Relaxed structures from a DFT study of interstitial H in amorphous In-Ga-Zn oxide (In:Ga:Zn = 1:1:2)

They can include metastable forms and reference structures, such as a clean host or a free molecule. Learned potentials proposed many of the starting structures, and made any amorphous part.

A periodic cell (Ga18HIn18O90Zn36, charge +1), relaxed in r2SCAN:
163
Lattice="12.801 0 0 0 12.801 0 0 0 12.801" pbc="T T T"
O 10.534 6.283 0.092
In 4.079 8.524 0.102
O 1.891 3.647 0.166
Zn 1.377 7.291 0.268
O 3.755 0.662 0.402
O 8.886 11.577 0.437
O 8.757 2.07 0.556
Zn 3.443 4.769 0.567
O 10.283 8.924 0.603
O 6.035 2.527 0.734
O 5.41 10.194 0.67
Zn 0.494 2.425 0.815
O 2.175 9.145 0.818
O 7.537 4.988 0.944
Zn 5.583 0.64 1.031
Zn 11.766 5.222 1.149
O 11.058 0.336 1.283
O 11.714 3.392 1.265
O 0.114 10.997 1.328
Ga 7.587 3.223 1.504
O 0.377 6.434 1.588
Zn 9.562 7.377 1.614
O 7.631 7.796 1.715
Zn 11.299 9.932 1.792
Ga 2.713 0.478 1.86
O 0.952 0.88 1.875
In 10.331 2.1 2.041
O 4.807 7.793 1.965
O 4.629 4.719 2.134
Zn 6.373 9.495 2.206
In 6.239 6.17 2.287
Zn 8.94 11.658 2.329
O 3.029 11.563 2.463
Ga 12.372 12.532 2.512
In 1.569 10.039 2.716
O 8.889 3.326 2.854
O 10.64 6.347 2.887
O 5.617 12.778 2.875
O 3.275 1.94 2.982
Ga 12.385 7.04 3.123
O 12.457 8.902 3.103
O 7.797 10.366 3.193
O 10.745 11.33 3.197
Ga 4.458 3.364 3.347
O 8.45 0.466 3.461
H 2.499 2.015 3.598
O 11.492 1.177 3.706
Ga 4.216 8.302 3.662
Ga 4.423 11.57 3.699
O 5.162 9.888 3.847
O 6.154 2.711 3.89
O 7.539 5.53 3.927
Ga 6.722 0.892 4.038
O 0.542 11.586 3.952
In 9.641 4.852 4.074
O 2.475 8.667 4.079
O 5.071 6.877 4.408
O 11.614 3.968 4.576
O 0.373 6.417 4.629
In 10.059 0.078 4.783
O 3.542 4.029 4.833
Ga 8.172 9.802 4.811
In 11.858 10.193 4.751
O 1.372 1.874 4.916
Ga 12.366 2.328 4.864
O 9.945 9.191 4.891
O 3.511 12.219 5.148
Zn 7.002 3.936 5.189
Zn 6.782 6.7 5.269
Zn 1.615 12.562 5.308
Zn 4.282 5.594 5.673
O 6.212 0.341 5.751
O 8.808 3.689 5.839
O 10.144 6.178 5.814
In 1.496 7.724 5.755
O 7.705 8.244 5.832
Ga 2.442 3.02 5.932
In 12.246 5.259 6.122
Ga 9.601 7.857 6.078
O 11.017 11.571 6.108
O 0.125 9.19 6.218
O 8.981 0.682 6.421
O 11.655 1.77 6.487
O 6.108 5.263 6.496
O 7.942 10.731 6.496
Zn 4.357 0.331 6.562
O 3.086 6.704 6.698
O 1.187 3.965 6.933
Ga 7.498 12.569 6.902
O 3.654 2.164 6.991
Zn 9.799 2.37 6.965
O 1.014 12.224 7.106
Zn 9.367 4.966 7.191
Zn 9.86 10.529 7.305
O 0.359 6.654 7.449
Zn 6.851 9.313 7.424
Zn 11.984 12.784 7.447
Zn 0.879 10.416 7.528
O 11.167 4.337 7.725
O 10.061 8.553 7.72
Zn 12.626 2.821 7.986
Zn 3.723 7.952 8
Zn 1.862 5.447 8.136
Zn 6.573 5.965 8.247
Zn 11.94 7.92 8.209
O 5.11 9.364 8.308
O 2.438 9.49 8.275
O 4.33 12.719 8.456
O 8.397 5.434 8.727
O 7.294 7.958 8.732
O 7.45 12.519 8.72
O 10.466 11.587 8.79
O 9.485 2.164 8.902
In 3.747 2.178 9.018
O 12.332 1.081 9.055
O 12.678 9.53 9.093
Zn 9.227 0.233 9.306
In 3.71 10.849 9.29
O 2.545 6.786 9.409
Zn 8.532 3.656 9.645
O 2.886 4.154 9.596
Zn 11.417 5.094 9.582
O 5.22 6.304 9.62
In 9.138 7.522 9.569
Zn 5.926 0.194 9.733
O 12.759 3.726 9.818
O 11.151 6.933 9.842
In 1.647 8.523 10.03
Ga 11.316 10.452 9.958
In 5.756 8.433 10.163
Zn 0.768 0.189 10.258
O 5.377 1.972 10.314
O 2.417 1.375 10.384
In 11.146 2.24 10.458
Ga 3.622 5.681 10.558
O 10.102 9.249 10.669
O 10.164 4.065 10.82
O 3.67 9.086 10.799
O 2.04 11.495 10.808
O 4.947 11.659 10.83
In 1.522 3.172 11.029
O 7.321 3.987 11.124
O 9.823 0.579 11.182
Zn 6.327 5.739 11.3
O 8.174 6.803 11.326
O 12.172 11.396 11.28
O 7.264 9.721 11.38
Zn 3.402 0.019 11.492
Ga 5.813 3.038 11.745
O 0.37 8.412 11.706
O 12.72 1.561 11.777
O 4.69 4.53 11.772
Zn 11.22 7.81 11.784
O 5.679 7.458 12.046
Ga 6.192 11.077 12.095
In 9.004 5.061 12.211
Zn 9.19 10.055 12.164
Zn 11.463 0.024 12.31
O 6.749 0.052 12.294
O 2.957 6.462 12.261
In 0.974 10.429 12.322
Ga 8.543 0.452 12.525
Zn 7.411 8.094 12.638

A periodic cell (Ga18HIn18O90Zn36, charge +1), relaxed in HSE06:
163
Lattice="12.801 0 0 0 12.801 0 0 0 12.801" pbc="T T T"
O 1.896 3.64 0.145
O 10.525 6.272 0.083
In 4.083 8.525 0.102
Zn 1.386 7.3 0.267
O 3.762 0.654 0.424
O 8.943 11.582 0.448
O 8.785 2.053 0.561
Zn 3.45 4.759 0.56
O 10.282 8.914 0.604
O 6.071 2.522 0.717
O 5.417 10.169 0.664
Zn 0.504 2.421 0.809
O 2.184 9.154 0.808
O 7.562 4.981 0.934
Zn 5.59 0.646 1.044
Zn 11.762 5.229 1.147
O 11.091 0.355 1.283
O 11.741 3.399 1.29
O 0.12 10.99 1.323
Ga 7.623 3.218 1.477
O 0.365 6.452 1.578
Zn 9.554 7.364 1.605
O 7.617 7.771 1.704
Zn 11.296 9.94 1.789
Ga 2.72 0.48 1.879
O 0.962 0.877 1.874
In 10.36 2.11 2.031
O 4.806 7.767 1.951
O 4.639 4.7 2.14
Zn 6.363 9.473 2.214
In 6.243 6.147 2.277
Zn 8.909 11.646 2.344
O 3.016 11.565 2.482
Ga 12.382 12.535 2.507
In 1.562 10.038 2.705
O 8.905 3.316 2.844
O 10.633 6.337 2.884
O 5.6 12.779 2.896
O 3.264 1.95 3
Ga 12.373 7.044 3.114
O 12.446 8.904 3.103
O 7.793 10.331 3.204
O 10.736 11.333 3.193
Ga 4.453 3.366 3.372
O 8.42 0.438 3.488
H 2.491 2.022 3.611
Ga 4.205 8.288 3.637
O 11.482 1.181 3.712
Ga 4.411 11.561 3.709
O 5.137 9.877 3.833
O 6.13 2.7 3.938
O 7.536 5.52 3.916
O 0.537 11.585 3.937
O 2.465 8.65 4.038
Ga 6.701 0.887 4.062
In 9.637 4.841 4.071
O 5.065 6.881 4.398
O 11.607 3.969 4.588
O 0.357 6.415 4.617
In 11.858 10.205 4.74
In 10.054 0.074 4.766
Ga 8.179 9.798 4.825
O 1.366 1.886 4.922
Ga 12.361 2.33 4.866
O 3.539 4.033 4.855
O 9.951 9.204 4.92
Zn 6.998 3.941 5.202
Zn 6.779 6.701 5.245
O 3.513 12.21 5.162
Zn 1.614 12.553 5.306
Zn 4.275 5.616 5.675
In 1.482 7.723 5.714
O 6.21 0.339 5.777
O 8.806 3.691 5.84
O 10.136 6.181 5.799
O 7.71 8.237 5.83
Ga 2.435 3.023 5.943
In 12.241 5.263 6.114
Ga 9.601 7.855 6.082
O 11.015 11.579 6.088
O 0.165 9.215 6.173
O 8.987 0.669 6.406
O 11.656 1.785 6.49
O 6.104 5.283 6.492
O 7.94 10.725 6.501
Zn 4.352 0.333 6.577
O 3.071 6.745 6.678
O 1.186 3.98 6.933
Ga 7.509 12.564 6.903
O 3.631 2.164 7.017
Zn 9.791 2.357 6.956
O 1.002 12.212 7.096
Zn 9.378 4.97 7.182
Zn 9.879 10.526 7.29
O 0.343 6.668 7.42
Zn 6.854 9.308 7.43
Zn 11.991 12.799 7.436
Zn 0.888 10.403 7.523
O 11.174 4.359 7.724
O 10.061 8.543 7.722
Zn 12.617 2.838 7.987
Zn 3.7 7.983 7.989
Zn 1.849 5.48 8.118
Zn 6.578 5.962 8.248
Zn 11.93 7.899 8.241
O 5.113 9.365 8.322
O 2.447 9.523 8.312
O 4.318 12.711 8.472
O 8.401 5.431 8.717
O 7.296 7.962 8.745
O 7.457 12.535 8.717
O 10.476 11.575 8.784
O 9.495 2.164 8.898
In 3.747 2.196 9.032
O 12.335 1.089 9.057
O 12.683 9.513 9.091
Zn 9.241 0.227 9.303
In 3.721 10.856 9.318
O 2.54 6.798 9.405
Zn 8.537 3.654 9.639
O 2.882 4.162 9.607
Zn 11.396 5.082 9.592
O 5.214 6.303 9.614
In 9.133 7.533 9.575
Zn 5.919 0.197 9.714
O 12.752 3.726 9.83
O 11.128 6.923 9.853
In 1.662 8.533 10.038
Ga 11.327 10.446 9.953
In 5.75 8.425 10.156
Zn 0.775 0.21 10.27
O 5.379 1.98 10.308
O 2.425 1.396 10.392
In 11.148 2.233 10.451
Ga 3.618 5.688 10.555
O 10.108 9.251 10.664
O 10.159 4.045 10.832
O 3.674 9.092 10.806
O 2.045 11.51 10.839
O 4.958 11.671 10.84
In 1.517 3.183 11.02
O 7.323 3.988 11.117
O 9.824 0.581 11.179
Zn 6.319 5.736 11.283
O 8.166 6.802 11.315
O 12.174 11.383 11.282
O 7.269 9.718 11.392
Zn 3.408 0.038 11.505
Ga 5.821 3.044 11.739
O 0.385 8.425 11.698
O 12.712 1.563 11.767
O 4.696 4.529 11.767
Zn 11.22 7.817 11.79
O 5.663 7.461 12.022
Ga 6.191 11.067 12.099
In 8.999 5.075 12.186
Zn 9.195 10.053 12.165
O 6.771 0.02 12.338
Zn 11.462 0.022 12.303
O 2.956 6.456 12.252
In 0.976 10.433 12.323
Ga 8.561 0.439 12.534
Zn 7.387 8.082 12.631

A periodic cell (Ga18In18O90Zn36), relaxed in r2SCAN:
162
Lattice="12.801 0 0 0 12.801 0 0 0 12.801" pbc="T T T"
O 1.947 3.648 0.13
O 10.525 6.328 0.09
In 4.115 8.585 0.097
Zn 1.416 7.307 0.262
O 3.554 0.522 0.358
O 8.675 11.592 0.436
O 8.779 2.071 0.514
Zn 3.483 4.767 0.567
O 10.299 8.976 0.603
O 5.469 10.248 0.641
O 6.084 2.467 0.659
O 2.202 9.199 0.801
Zn 0.516 2.573 0.9
O 7.541 4.971 0.931
Zn 11.729 5.282 1.177
O 11.035 0.29 1.251
Zn 5.136 0.972 1.386
O 11.728 3.47 1.445
O 0.182 11.056 1.367
Ga 7.603 3.204 1.48
O 0.388 6.469 1.578
Zn 9.574 7.425 1.618
O 7.65 7.8 1.703
Zn 11.347 9.99 1.755
Ga 2.603 0.555 1.943
O 0.867 0.995 1.977
In 10.34 2.079 1.999
O 4.839 7.851 1.966
O 4.672 4.742 2.131
Zn 6.361 9.578 2.213
In 6.261 6.188 2.27
Zn 8.931 11.689 2.311
Ga 12.348 12.563 2.544
O 2.995 11.632 2.553
O 3.71 1.826 2.686
In 1.593 10.079 2.739
O 8.905 3.318 2.828
O 10.659 6.38 2.885
O 5.697 12.674 2.918
Ga 12.412 7.074 3.12
O 12.476 8.935 3.083
O 7.839 10.344 3.186
O 10.742 11.337 3.198
Ga 4.446 3.337 3.311
O 8.463 0.471 3.473
O 11.446 1.183 3.709
Ga 4.234 8.321 3.667
Ga 4.402 11.602 3.765
O 6.194 2.714 3.881
O 7.567 5.544 3.917
O 5.158 9.913 3.873
Ga 6.735 0.893 4.049
In 9.664 4.843 4.048
O 0.528 11.623 4.031
O 2.485 8.665 4.073
O 5.071 6.88 4.407
O 11.626 3.974 4.595
O 0.383 6.456 4.634
In 11.858 10.192 4.739
In 10.048 0.069 4.794
O 3.521 4.008 4.788
Ga 8.189 9.791 4.808
Ga 12.337 2.315 4.873
O 9.964 9.183 4.899
O 1.294 1.783 5.052
Zn 7.015 3.941 5.163
Zn 6.782 6.69 5.263
O 3.478 12.147 5.262
Zn 1.599 12.597 5.406
Zn 4.276 5.564 5.641
O 6.216 0.34 5.763
O 8.815 3.689 5.828
O 10.157 6.173 5.797
In 1.534 7.733 5.777
O 7.72 8.23 5.823
Ga 2.429 2.985 5.872
In 12.265 5.278 6.116
Ga 9.613 7.846 6.079
O 11.027 11.56 6.121
O 0.172 9.224 6.194
O 8.974 0.652 6.437
O 11.589 1.757 6.487
O 6.107 5.254 6.486
O 7.957 10.713 6.494
Zn 4.384 0.336 6.589
O 3.099 6.664 6.702
O 1.197 3.974 6.9
Ga 7.486 12.548 6.92
O 3.646 2.162 6.967
Zn 9.748 2.36 6.968
Zn 9.383 4.964 7.178
Zn 9.863 10.517 7.327
O 0.369 6.675 7.449
Zn 6.867 9.293 7.412
O 1.025 12.254 7.384
Zn 0.884 10.376 7.548
Zn 11.858 12.793 7.474
O 11.181 4.369 7.725
O 10.074 8.544 7.72
Zn 12.613 2.851 7.947
Zn 3.748 7.868 8.049
Zn 1.851 5.415 8.155
Zn 6.573 5.96 8.244
Zn 11.944 7.906 8.249
O 2.464 9.441 8.239
O 5.131 9.324 8.29
O 4.375 12.708 8.469
O 8.404 5.433 8.71
O 7.307 7.942 8.721
O 7.456 12.482 8.724
O 10.494 11.6 8.796
O 9.49 2.16 8.909
O 12.361 1.123 9.032
In 3.804 2.234 8.989
O 12.67 9.532 9.109
In 3.785 10.809 9.232
Zn 1.144 0.05 9.396
Zn 9.199 0.227 9.352
O 2.521 6.766 9.426
Zn 8.558 3.666 9.642
O 2.887 4.136 9.619
Zn 11.448 5.102 9.593
O 5.205 6.321 9.606
In 9.141 7.522 9.578
O 12.798 3.745 9.781
Zn 5.99 0.198 9.863
O 11.155 6.937 9.86
In 1.676 8.55 10.034
Ga 11.319 10.463 9.996
O 2.424 1.31 10.247
O 5.437 2.053 10.217
In 5.793 8.445 10.176
In 11.183 2.254 10.445
Ga 3.611 5.671 10.576
O 1.97 11.401 10.599
O 10.075 9.251 10.66
O 10.185 4.083 10.821
O 3.695 9.059 10.781
O 4.882 11.614 10.857
In 1.498 3.05 11.026
O 7.351 4.009 11.115
O 9.936 0.574 11.168
Zn 6.326 5.752 11.307
O 8.166 6.814 11.325
O 7.26 9.723 11.359
Zn 3.297 12.714 11.44
O 12.03 11.247 11.473
Ga 5.851 3.034 11.697
O 0.396 8.41 11.708
O 6.915 0.086 11.755
O 4.725 4.53 11.765
Zn 11.236 7.853 11.788
O 12.675 1.777 11.898
O 5.689 7.465 12.06
Ga 6.254 11.169 12.077
In 9.012 5.081 12.206
Zn 9.201 10.108 12.164
Zn 11.658 0.125 12.277
O 2.988 6.465 12.276
In 0.975 10.457 12.306
Ga 8.571 0.472 12.429
Zn 7.415 8.14 12.637

A periodic cell (Ga18In18O90Zn36), relaxed in HSE06:
162
Lattice="12.801 0 0 0 12.801 0 0 0 12.801" pbc="T T T"
O 1.95 3.638 0.111
O 10.52 6.315 0.08
In 4.125 8.597 0.098
Zn 1.427 7.315 0.261
O 3.561 0.503 0.375
O 8.71 11.593 0.448
O 8.802 2.048 0.517
Zn 3.485 4.756 0.559
O 10.302 8.968 0.605
O 5.487 10.233 0.632
O 6.113 2.458 0.652
O 2.214 9.209 0.789
Zn 0.523 2.567 0.894
O 7.564 4.961 0.923
Zn 11.732 5.286 1.171
O 11.063 0.304 1.253
Zn 5.13 0.994 1.4
O 11.743 3.474 1.445
O 0.188 11.05 1.36
Ga 7.637 3.196 1.452
O 0.379 6.486 1.571
Zn 9.57 7.412 1.607
O 7.643 7.772 1.692
Zn 11.342 9.999 1.757
Ga 2.608 0.555 1.951
O 0.876 0.995 1.979
In 10.366 2.086 1.985
O 4.844 7.841 1.956
O 4.681 4.734 2.137
Zn 6.346 9.566 2.224
In 6.267 6.171 2.26
Zn 8.893 11.68 2.332
Ga 12.357 12.567 2.542
O 2.978 11.636 2.574
O 3.703 1.847 2.677
In 1.586 10.08 2.726
O 8.92 3.306 2.817
O 10.653 6.37 2.883
O 5.673 12.686 2.943
Ga 12.399 7.078 3.11
O 12.467 8.938 3.086
O 7.831 10.311 3.202
O 10.731 11.34 3.196
Ga 4.444 3.341 3.33
O 8.435 0.444 3.506
Ga 4.223 8.314 3.647
O 11.439 1.188 3.712
Ga 4.386 11.602 3.777
O 6.17 2.705 3.931
O 7.564 5.534 3.907
O 5.129 9.911 3.865
In 9.659 4.833 4.044
O 2.474 8.654 4.034
O 0.52 11.628 4.018
Ga 6.716 0.89 4.076
O 5.065 6.887 4.397
O 11.618 3.975 4.604
O 0.366 6.455 4.621
In 11.86 10.204 4.73
In 10.049 0.069 4.781
O 3.519 4.009 4.806
Ga 8.197 9.788 4.825
Ga 12.329 2.317 4.876
O 9.97 9.198 4.93
O 1.286 1.794 5.068
Zn 7.011 3.945 5.179
Zn 6.778 6.692 5.24
O 3.476 12.157 5.273
Zn 1.594 12.6 5.405
Zn 4.267 5.585 5.638
In 1.516 7.734 5.736
O 6.215 0.337 5.79
O 8.814 3.691 5.83
O 10.149 6.177 5.783
O 7.726 8.223 5.823
Ga 2.424 2.99 5.888
In 12.261 5.282 6.107
Ga 9.613 7.844 6.084
O 11.03 11.569 6.104
O 0.215 9.256 6.153
O 8.98 0.638 6.425
O 11.586 1.765 6.487
O 6.1 5.274 6.482
O 7.955 10.707 6.501
Zn 4.381 0.34 6.61
O 3.084 6.708 6.675
O 1.195 3.989 6.9
Ga 7.496 12.543 6.923
O 3.627 2.167 6.997
Zn 9.738 2.346 6.96
Zn 9.394 4.968 7.17
Zn 9.883 10.515 7.313
O 0.354 6.688 7.422
Zn 6.869 9.286 7.421
O 1.016 12.247 7.391
Zn 11.865 0.003 7.468
Zn 0.891 10.364 7.554
O 11.188 4.388 7.721
O 10.074 8.536 7.722
Zn 12.603 2.866 7.948
Zn 3.724 7.898 8.033
Zn 1.835 5.443 8.144
Zn 6.577 5.953 8.247
Zn 11.936 7.887 8.278
O 5.134 9.319 8.305
O 2.474 9.471 8.276
O 4.368 12.694 8.485
O 8.406 5.426 8.701
O 7.309 7.943 8.734
O 7.465 12.496 8.722
O 10.509 11.588 8.791
O 9.498 2.162 8.904
O 12.364 1.136 9.032
In 3.804 2.258 9.007
O 12.677 9.514 9.112
Zn 9.215 0.224 9.346
In 3.798 10.812 9.255
Zn 1.157 0.064 9.389
O 2.522 6.779 9.418
Zn 8.56 3.664 9.639
O 2.882 4.144 9.628
Zn 11.425 5.09 9.6
O 5.205 6.31 9.609
In 9.136 7.533 9.586
O 12.791 3.749 9.79
Zn 5.994 0.2 9.863
O 11.131 6.927 9.868
In 1.696 8.556 10.047
Ga 11.329 10.456 9.993
O 2.427 1.328 10.246
O 5.433 2.054 10.221
In 5.787 8.429 10.173
In 11.187 2.25 10.442
Ga 3.607 5.674 10.573
O 1.975 11.409 10.627
O 10.08 9.252 10.656
O 10.179 4.065 10.83
O 3.703 9.059 10.79
O 4.888 11.619 10.864
In 1.486 3.053 11.02
O 7.352 4.005 11.113
O 9.944 0.576 11.164
Zn 6.318 5.745 11.299
O 8.159 6.809 11.316
O 7.262 9.711 11.361
Zn 3.301 12.73 11.444
O 12.036 11.24 11.47
Ga 5.857 3.037 11.698
O 0.41 8.417 11.7
O 6.941 0.058 11.75
O 4.728 4.524 11.763
Zn 11.237 7.855 11.793
O 12.671 1.78 11.885
O 5.673 7.464 12.045
Ga 6.26 11.156 12.065
In 9.008 5.092 12.184
Zn 9.208 10.103 12.169
Zn 11.663 0.123 12.271
O 2.982 6.453 12.264
In 0.974 10.458 12.304
Ga 8.587 0.456 12.429
Zn 7.393 8.125 12.633

A periodic cell (Ga18HIn18O90Zn36, charge +1), relaxed in r2SCAN:
163
Lattice="12.801 0 0 0 12.801 0 0 0 12.801" pbc="T T T"
O 1.961 3.637 0.132
O 10.539 6.301 0.075
In 4.093 8.56 0.084
Zn 1.4 7.322 0.247
O 3.744 0.644 0.353
O 8.8 2.105 0.513
Zn 3.473 4.785 0.549
O 8.871 11.579 0.457
O 10.318 8.943 0.579
O 6.064 2.518 0.742
O 5.418 10.238 0.662
O 2.185 9.206 0.763
Zn 0.533 2.569 0.903
O 7.561 4.996 0.945
Zn 5.577 0.628 1.005
O 11.105 0.369 1.224
Zn 11.751 5.29 1.175
O 0.171 11.054 1.327
Ga 7.616 3.23 1.499
O 11.79 3.488 1.506
O 0.401 6.483 1.579
Zn 9.576 7.413 1.61
O 7.65 7.813 1.706
Zn 11.336 9.999 1.729
Ga 2.72 0.506 1.836
O 0.965 0.936 1.856
O 4.827 7.851 1.943
In 10.367 2.118 2.002
O 4.647 4.731 2.124
Zn 6.346 9.516 2.205
In 6.251 6.196 2.287
Zn 8.931 11.656 2.342
O 3.03 11.608 2.481
Ga 12.394 12.579 2.503
In 1.588 10.076 2.694
O 8.909 3.309 2.853
O 10.664 6.387 2.879
O 5.587 12.796 2.879
O 3.287 1.956 2.978
Ga 12.414 7.094 3.114
O 12.463 8.955 3.066
O 7.784 10.366 3.19
O 10.759 11.369 3.171
Ga 4.467 3.386 3.343
O 8.438 0.463 3.47
H 2.521 2.019 3.599
O 11.5 1.202 3.688
Ga 4.223 8.307 3.659
Ga 4.399 11.591 3.737
O 6.153 2.723 3.897
O 7.587 5.536 3.917
O 5.147 9.91 3.872
Ga 6.711 0.902 4.029
In 9.672 4.86 4.049
O 2.471 8.674 4.01
O 0.554 11.649 3.998
O 5.144 6.854 4.295
O 11.628 3.999 4.607
O 0.368 6.491 4.64
In 11.863 10.218 4.712
In 10.069 0.11 4.772
O 3.544 4.047 4.83
Ga 8.171 9.811 4.805
Ga 12.365 2.352 4.858
O 9.953 9.221 4.886
O 1.367 1.867 4.971
Zn 7.016 3.957 5.168
O 3.473 12.209 5.209
Zn 6.809 6.705 5.25
Zn 1.59 12.61 5.397
Zn 4.294 5.632 5.628
O 6.202 0.341 5.745
O 8.813 3.698 5.827
O 10.155 6.197 5.803
In 1.532 7.771 5.763
O 7.718 8.253 5.823
Ga 2.445 3.061 5.949
In 12.266 5.313 6.121
Ga 9.616 7.876 6.064
O 11.043 11.591 6.093
O 0.171 9.261 6.182
O 8.984 0.663 6.431
O 11.609 1.758 6.455
O 6.115 5.282 6.475
O 3.252 6.944 6.505
O 7.955 10.736 6.494
Zn 4.365 0.355 6.581
Zn 9.762 2.379 6.948
O 1.161 3.988 6.91
Ga 7.487 12.562 6.893
O 3.643 2.18 7.01
Zn 9.363 4.989 7.166
Zn 9.884 10.542 7.289
Zn 6.857 9.321 7.412
O 1.016 12.299 7.39
Zn 11.855 0.022 7.474
O 0.377 6.681 7.473
Zn 0.877 10.406 7.546
O 11.155 4.356 7.719
O 10.077 8.577 7.705
Zn 12.586 2.883 7.94
Zn 3.738 7.925 8.018
Zn 6.572 5.985 8.227
Zn 11.938 7.928 8.232
O 5.136 9.378 8.317
O 2.447 9.479 8.26
Zn 1.523 5.265 8.5
O 4.333 12.721 8.463
O 8.397 5.443 8.71
O 7.306 7.961 8.711
O 7.427 12.505 8.714
O 10.513 11.644 8.763
O 9.457 2.16 8.893
O 12.363 1.224 9.038
In 3.83 2.271 9.033
O 12.669 9.551 9.095
Zn 9.178 0.218 9.319
In 3.757 10.818 9.274
Zn 1.155 0.104 9.393
O 2.532 6.743 9.376
Zn 8.533 3.681 9.62
O 0.222 4.054 9.649
Zn 11.401 5.113 9.576
O 5.232 6.329 9.613
In 9.138 7.552 9.563
O 2.957 4.129 9.678
Zn 5.915 0.195 9.753
O 11.139 6.957 9.847
In 1.666 8.507 10.007
Ga 11.319 10.487 9.967
In 5.788 8.448 10.161
O 2.414 1.358 10.265
O 5.439 2.001 10.314
In 11.077 2.213 10.435
Ga 3.647 5.695 10.561
O 10.079 9.281 10.632
O 2.012 11.483 10.634
O 10.206 4.076 10.794
O 3.682 9.077 10.776
O 4.932 11.669 10.847
In 1.469 3.103 11.021
O 7.366 4.002 11.128
O 9.848 0.55 11.162
Zn 6.35 5.767 11.303
O 8.182 6.82 11.319
O 7.279 9.745 11.37
O 12.072 11.316 11.4
Zn 3.321 0 11.451
O 0.387 8.415 11.677
O 12.614 1.876 11.841
Ga 5.857 3.059 11.761
O 4.758 4.566 11.787
Zn 11.234 7.841 11.771
O 5.7 7.491 12.043
Ga 6.213 11.104 12.087
In 9.018 5.076 12.197
Zn 9.227 10.094 12.154
O 6.784 0.077 12.273
Zn 11.67 0.146 12.256
O 2.983 6.483 12.252
In 0.975 10.462 12.264
Ga 8.593 0.454 12.531
Zn 7.43 8.128 12.636

A periodic cell (Ga18HIn18O90Zn36, charge +1), relaxed in HSE06:
163
Lattice="12.801 0 0 0 12.801 0 0 0 12.801" pbc="T T T"
O 1.962 3.629 0.108
O 10.532 6.286 0.068
In 4.098 8.563 0.084
Zn 1.41 7.33 0.247
O 3.747 0.636 0.372
O 8.829 2.086 0.519
Zn 3.478 4.772 0.539
O 8.926 11.582 0.473
O 10.318 8.932 0.581
O 6.099 2.512 0.725
O 2.193 9.215 0.75
O 5.425 10.214 0.657
Zn 0.541 2.563 0.892
O 7.584 4.989 0.935
Zn 5.581 0.634 1.017
O 11.136 0.386 1.227
Zn 11.753 5.294 1.177
O 0.175 11.049 1.32
Ga 7.651 3.226 1.472
O 11.81 3.493 1.509
O 0.39 6.503 1.573
Zn 9.569 7.398 1.6
O 7.636 7.785 1.698
Zn 11.329 10.009 1.728
Ga 2.725 0.508 1.851
O 0.974 0.934 1.854
O 4.825 7.829 1.928
In 10.396 2.129 1.993
O 4.655 4.713 2.128
Zn 6.335 9.496 2.214
In 6.252 6.175 2.282
Zn 8.898 11.645 2.361
O 3.015 11.61 2.498
Ga 12.404 12.582 2.5
In 1.581 10.075 2.679
O 8.927 3.302 2.841
O 10.658 6.377 2.877
O 5.569 12.797 2.9
O 3.276 1.966 2.991
Ga 12.4 7.101 3.106
O 12.452 8.96 3.068
O 7.78 10.329 3.204
O 10.749 11.373 3.17
Ga 4.462 3.388 3.366
O 8.409 0.436 3.501
H 2.513 2.026 3.61
Ga 4.211 8.294 3.635
O 11.491 1.207 3.695
Ga 4.384 11.583 3.748
O 6.129 2.712 3.942
O 7.586 5.524 3.908
O 5.12 9.9 3.861
In 9.67 4.85 4.048
O 2.459 8.658 3.964
O 0.547 11.653 3.984
Ga 6.689 0.898 4.053
O 5.142 6.853 4.276
O 11.623 4 4.619
O 0.351 6.493 4.631
In 11.865 10.231 4.703
In 10.066 0.106 4.757
Ga 8.179 9.805 4.821
Ga 12.358 2.354 4.863
O 3.542 4.051 4.851
O 9.96 9.235 4.919
O 1.361 1.876 4.978
Zn 7.013 3.961 5.18
Zn 6.807 6.706 5.227
O 3.47 12.206 5.221
Zn 1.587 12.609 5.394
Zn 4.288 5.655 5.627
In 1.519 7.775 5.722
O 6.2 0.34 5.771
O 8.812 3.698 5.829
O 10.15 6.201 5.791
O 7.723 8.245 5.824
Ga 2.439 3.062 5.96
In 12.265 5.316 6.116
Ga 9.616 7.874 6.071
O 0.217 9.296 6.14
O 11.046 11.601 6.076
O 8.992 0.647 6.419
O 11.609 1.769 6.458
O 6.109 5.303 6.47
O 3.245 6.996 6.47
O 7.953 10.73 6.499
Zn 4.359 0.355 6.597
Zn 9.753 2.365 6.94
O 1.158 3.998 6.906
Ga 7.498 12.557 6.893
O 3.624 2.182 7.037
Zn 9.377 4.993 7.157
Zn 9.903 10.54 7.274
Zn 6.858 9.317 7.42
O 1.005 12.295 7.399
Zn 11.858 0.035 7.469
O 0.365 6.693 7.451
Zn 0.884 10.396 7.552
O 11.162 4.375 7.718
O 10.078 8.57 7.708
Zn 12.578 2.902 7.942
Zn 3.713 7.956 7.999
Zn 6.577 5.981 8.228
Zn 11.93 7.909 8.261
O 5.138 9.376 8.333
O 2.454 9.507 8.298
Zn 1.507 5.283 8.499
O 4.316 12.702 8.474
O 8.399 5.438 8.698
O 7.309 7.966 8.724
O 7.431 12.516 8.709
O 10.526 11.636 8.757
O 9.46 2.157 8.889
O 12.365 1.246 9.042
In 3.828 2.3 9.047
O 12.673 9.536 9.096
Zn 9.186 0.21 9.313
In 3.767 10.819 9.303
Zn 1.17 0.123 9.381
O 2.533 6.757 9.369
Zn 8.535 3.682 9.612
Zn 11.388 5.103 9.587
O 5.232 6.323 9.612
In 9.133 7.566 9.572
Zn 5.901 0.197 9.727
O 0.233 4.083 9.653
O 2.956 4.14 9.684
O 11.115 6.948 9.858
In 1.683 8.511 10.017
Ga 11.329 10.481 9.963
In 5.782 8.437 10.155
O 2.417 1.379 10.263
O 5.438 2.007 10.306
In 11.064 2.2 10.434
Ga 3.645 5.702 10.557
O 10.084 9.285 10.627
O 2.022 11.496 10.662
O 10.202 4.057 10.799
O 3.688 9.08 10.784
O 4.946 11.68 10.855
In 1.454 3.11 11.01
O 7.37 4 11.123
O 9.846 0.548 11.16
Zn 6.344 5.762 11.29
O 8.177 6.816 11.31
O 7.283 9.739 11.383
O 12.081 11.312 11.394
Zn 3.328 0.021 11.457
O 0.401 8.424 11.669
O 12.604 1.884 11.824
Ga 5.866 3.061 11.755
O 4.763 4.559 11.781
Zn 11.234 7.843 11.777
O 5.684 7.491 12.021
Ga 6.213 11.094 12.09
In 9.015 5.086 12.174
O 2.982 6.476 12.242
Zn 9.229 10.089 12.158
O 6.804 0.045 12.319
Zn 11.674 0.143 12.252
In 0.977 10.465 12.261
Ga 8.609 0.438 12.544
Zn 7.407 8.112 12.631
